Relaxed structures: I4/mmm Ba2ZrO4(110) on P21/c TaON(100)

2 cells of Ba2ZrO4(110) on 3 of TaON(100), with [1-1-1] along [011]; the film is strained by +2.9% and −4.5% in the plane and +0.8% along its normal. The learned potential PET-MAD placed the film on the substrate, for up to three pairs of terminations. DFT then relaxed up to 6 Å on each side of the interface, with the rest of the substrate held and the rest of the film rigid, and the same atoms of each slab alone.

The interface (28 Ba, 48 N, 104 O, 48 Ta and 14 Zr atoms), relaxed in r2SCAN+rVV10:
242
Lattice="5.0313 5.1739 0 -10.0627 5.1739 0 0 0 53.76" pbc="T T F"
O -3.683 2.797 6.886
O 1.349 2.797 6.886
O -8.894 5.383 6.886
O -3.862 5.383 6.886
O 1.169 5.383 6.886
O -3.683 7.971 6.886
Ta -4.674 3.987 8.031
Ta 0.358 3.987 8.031
Ta -7.905 6.575 8.028
Ta -2.874 6.575 8.028
Ta 2.157 6.575 8.028
Ta -4.674 9.161 8.031
N -1.252 2.757 8.621
N -6.296 5.346 8.619
N -1.265 5.346 8.619
N 3.767 5.346 8.619
N -6.283 7.931 8.621
N -1.252 7.931 8.621
N -3.812 2.645 9.374
N 1.22 2.645 9.374
N -8.768 5.233 9.373
N -3.737 5.233 9.373
N 1.295 5.233 9.373
N -3.812 7.819 9.374
Ta -0.277 1.399 9.988
Ta -7.27 3.986 9.986
Ta -2.238 3.986 9.986
Ta 2.793 3.986 9.986
Ta -5.309 6.573 9.988
Ta -0.277 6.573 9.988
O -1.636 2.288 11.114
O -5.911 4.876 11.113
O -0.88 4.875 11.113
O 4.152 4.875 11.113
O -6.667 7.462 11.114
O -1.636 7.462 11.114
O 0.857 1.373 11.767
O -3.372 3.96 11.765
O 1.659 3.96 11.765
O -4.174 6.547 11.767
O 0.858 6.547 11.767
O -3.372 9.134 11.765
Ta -2.74 2.242 12.87
Ta -4.807 4.829 12.87
Ta 0.225 4.829 12.87
Ta -7.772 7.416 12.87
Ta -2.74 7.416 12.87
Ta -4.807 10.003 12.87
N -1.29 0.995 13.601
N -6.257 3.582 13.601
N -1.226 3.582 13.601
N -6.321 6.169 13.601
N -1.29 6.169 13.601
N -6.257 8.756 13.601
N -3.805 3.473 14.161
N 1.226 3.473 14.161
N -8.773 6.06 14.161
N -3.742 6.06 14.161
N 1.29 6.06 14.161
N -3.805 8.647 14.161
Ta -0.225 2.226 14.892
Ta -7.322 4.813 14.892
Ta -2.291 4.813 14.892
Ta 2.74 4.813 14.892
Ta -5.256 7.4 14.892
Ta -0.225 7.4 14.892
O -0.864 0.496 16.016
O -1.652 3.083 16.016
O -5.895 5.67 16.016
O -0.864 5.67 16.016
O -6.683 8.257 16.016
O -1.652 8.257 16.016
O -4.168 2.208 16.634
O 0.864 2.208 16.634
O -8.411 4.795 16.634
O -3.379 4.795 16.634
O 1.652 4.795 16.634
O -4.168 7.382 16.634
Ta 0.225 0.478 17.758
Ta -2.74 3.065 17.758
Ta 2.291 3.065 17.758
Ta -4.807 5.652 17.758
Ta 0.225 5.652 17.758
Ta -2.74 8.239 17.758
N -1.29 1.818 18.489
N -6.257 4.405 18.489
N -1.226 4.405 18.489
N 3.805 4.405 18.489
N -6.321 6.992 18.489
N -1.29 6.992 18.489
N 1.29 1.709 19.049
N -3.805 4.296 19.049
N 1.226 4.296 19.049
N -3.742 6.883 19.049
N 1.29 6.883 19.049
N -3.805 9.47 19.049
Ta -5.256 3.049 19.78
Ta -0.225 3.049 19.78
Ta -7.322 5.636 19.78
Ta -2.291 5.636 19.78
Ta 2.74 5.636 19.78
Ta -5.256 8.223 19.78
O -0.856 1.317 20.909
O -6.667 3.935 20.92
O -1.669 3.897 20.878
O 3.374 3.913 20.895
O -5.9 6.487 20.915
O -0.839 6.473 20.864
O -4.154 3.011 21.503
O -3.409 5.622 21.505
O 1.648 5.603 21.512
O -4.152 8.198 21.523
O 0.849 3.032 21.554
O -8.4 5.619 21.564
Ta -2.76 3.89 22.612
Ta 0.258 6.462 22.621
Ta 0.21 1.309 22.688
Ta 2.261 3.909 22.655
Ta -4.82 6.475 22.662
Ta -2.753 9.075 22.661
N -1.215 5.205 23.232
N -1.291 7.759 23.221
N -6.34 7.829 23.273
N -1.325 2.656 23.367
N 3.751 5.262 23.364
N -6.252 5.198 23.585
N -3.762 5.14 23.919
N -3.792 7.733 23.945
N -3.773 2.55 23.957
N 1.264 2.568 24.041
N -8.864 5.132 23.986
N 1.231 5.144 24.002
Ta -2.247 6.489 24.502
Ta -5.373 9.066 24.549
Ta -0.314 3.943 24.599
Ta -5.185 3.764 24.677
Ta -7.312 6.492 24.721
Ta -2.237 1.355 24.864
O -1.601 7.868 25.692
O -0.9 2.499 25.817
O -1.376 5.172 25.754
O -5.918 7.586 25.769
O 3.665 4.933 25.917
O -4.637 4.122 26.419
O -7.397 5.683 26.38
O 1.739 6.693 26.449
Ba -2.206 3.643 27.901
O 0.551 4.412 27.996
Zr -5.487 5.234 28.023
Zr 2.392 5.394 28.009
Ba -0.829 6.943 27.992
Ba 1.406 2.01 28.136
O -3.598 6.229 28.097
Ba -4.447 8.659 28.06
O -0.893 1.167 28.473
O -7.083 4.056 28.54
O 2.981 3.959 29.33
O -4.572 4.039 29.404
O -6.085 6.607 29.359
O 1.579 6.583 29.423
Zr -4.018 2.746 30.925
Ba -3.423 6.124 30.909
Zr -6.547 7.908 30.926
O -4.604 8.738 30.924
Ba -0.918 0.97 31.032
O 1.564 1.899 31.005
O -2.083 3.632 30.961
Ba 0.407 4.529 30.964
O -0.901 6.995 30.992
Ba -7.145 4.488 31.05
O -4.643 4.034 32.422
O 2.904 4.034 32.422
O -5.902 6.622 32.423
O 1.645 6.622 32.423
O -0.815 1.036 33.913
Ba 1.681 1.945 33.915
Ba -2.164 3.534 33.914
O -7.214 4.444 33.914
O 0.333 4.444 33.914
Zr -5.272 5.327 33.913
Zr 2.275 5.327 33.913
O -3.33 6.21 33.913
Ba -0.834 7.119 33.915
Ba -4.679 8.708 33.914
O -4.644 4.035 35.405
O 2.903 4.035 35.405
O -5.901 6.621 35.404
O 1.646 6.621 35.404
Ba -0.906 0.947 36.895
O 1.591 1.857 36.895
Zr -4.014 2.74 36.894
O -2.072 3.623 36.894
Ba -7.124 4.532 36.896
Ba 0.423 4.532 36.896
Ba -3.422 6.121 36.895
O -0.924 7.031 36.895
Zr -6.53 7.914 36.894
O -4.588 8.797 36.894
O -4.643 4.034 38.385
O 2.904 4.034 38.385
O -5.902 6.622 38.386
O 1.645 6.622 38.386
O -0.815 1.036 39.875
Ba 1.681 1.945 39.877
Ba -2.164 3.534 39.877
O -7.214 4.444 39.876
O 0.333 4.444 39.876
Zr -5.272 5.327 39.875
Zr 2.275 5.327 39.875
O -3.33 6.21 39.875
Ba -0.834 7.119 39.877
Ba -4.679 8.708 39.877
O -4.644 4.035 41.367
O 2.903 4.035 41.367
O -5.901 6.621 41.366
O 1.646 6.621 41.366
Ba -0.91 0.936 42.845
Ba -7.114 4.515 42.822
Ba 0.433 4.515 42.822
Ba -3.425 6.11 42.845
O 1.597 1.847 42.896
Zr -4.019 2.762 42.882
O -2.063 3.631 42.875
O -0.919 7.021 42.896
Zr -6.535 7.936 42.882
O -4.579 8.805 42.875
O -5.799 6.457 44.148
O 1.748 6.457 44.148
O -4.554 3.904 44.489
O 2.993 3.904 44.489
O -0.832 0.871 45.845
Ba 1.603 1.987 45.798
Ba -2.122 3.648 45.789
O -7.058 4.34 45.823
O 0.489 4.34 45.823
Zr -5.367 5.54 45.837
Zr 2.18 5.54 45.837
O -3.347 6.045 45.845
Ba -0.912 7.161 45.798
Ba -4.637 8.822 45.789
O -3.567 1.864 46.875
O -6.083 7.038 46.875

The strained slab of I4/mmm Ba2ZrO4(110) alone (28 Ba, 56 O and 14 Zr atoms), relaxed in r2SCAN+rVV10:
98
Lattice="5.0313 5.1739 0 -10.0627 5.1739 0 0 0 33.6" pbc="T T F"
O -3.555 1.839 6.811
O -6.07 7.012 6.811
O -0.83 0.872 7.875
Ba 1.619 1.974 7.901
Ba -2.123 3.633 7.905
O -7.065 4.345 7.917
O 0.482 4.345 7.917
Zr -5.36 5.526 7.871
Zr 2.187 5.526 7.871
O -3.345 6.046 7.875
Ba -0.897 7.148 7.901
Ba -4.639 8.806 7.905
O -4.561 3.904 9.206
O 2.986 3.904 9.206
O -5.791 6.473 9.543
O 1.756 6.473 9.543
O 1.606 1.846 10.798
Zr -4.019 2.765 10.817
O -2.071 3.641 10.829
O -0.909 7.02 10.798
Zr -6.534 7.939 10.817
O -4.587 8.814 10.829
Ba -0.905 0.949 10.853
Ba -7.111 4.517 10.868
Ba 0.436 4.517 10.868
Ba -3.421 6.122 10.853
O -4.644 4.036 12.327
O 2.903 4.036 12.327
O -5.904 6.623 12.328
O 1.644 6.623 12.328
O -0.816 1.038 13.817
Ba 1.68 1.946 13.819
Ba -2.165 3.536 13.819
O -7.215 4.446 13.818
O 0.332 4.446 13.818
Zr -5.273 5.329 13.817
Zr 2.274 5.329 13.817
O -3.332 6.212 13.817
Ba -0.836 7.12 13.819
Ba -4.681 8.71 13.819
O -4.646 4.036 15.309
O 2.901 4.036 15.309
O -5.902 6.623 15.308
O 1.645 6.623 15.308
Ba -0.907 0.949 16.8
O 1.59 1.859 16.799
Zr -4.016 2.742 16.799
O -2.074 3.625 16.798
Ba -7.125 4.533 16.8
Ba 0.422 4.533 16.8
Ba -3.423 6.123 16.8
O -0.926 7.032 16.799
Zr -6.531 7.916 16.799
O -4.59 8.799 16.798
O -4.644 4.036 18.289
O 2.903 4.036 18.289
O -5.904 6.623 18.29
O 1.644 6.623 18.29
O -0.816 1.038 19.779
Ba 1.68 1.946 19.781
Ba -2.165 3.536 19.781
O -7.215 4.446 19.78
O 0.332 4.446 19.78
Zr -5.273 5.329 19.78
Zr 2.274 5.329 19.78
O -3.332 6.212 19.779
Ba -0.836 7.12 19.781
Ba -4.681 8.71 19.781
O -4.646 4.036 21.271
O 2.901 4.036 21.271
O -5.902 6.623 21.27
O 1.645 6.623 21.27
Ba -0.911 0.938 22.749
Ba -7.116 4.517 22.727
Ba 0.431 4.517 22.727
Ba -3.427 6.112 22.749
O 1.595 1.849 22.8
Zr -4.021 2.764 22.787
O -2.065 3.633 22.779
O -0.921 7.023 22.8
Zr -6.537 7.938 22.787
O -4.58 8.807 22.779
O -5.801 6.458 24.052
O 1.746 6.458 24.052
O -4.556 3.905 24.393
O 2.991 3.905 24.393
O -0.833 0.873 25.75
Ba 1.602 1.989 25.702
Ba -2.123 3.649 25.694
O -7.059 4.342 25.728
O 0.488 4.342 25.728
Zr -5.368 5.541 25.741
Zr 2.179 5.541 25.741
O -3.349 6.047 25.75
Ba -0.914 7.163 25.702
Ba -4.639 8.823 25.694
O -3.569 1.866 26.779
O -6.084 7.04 26.779
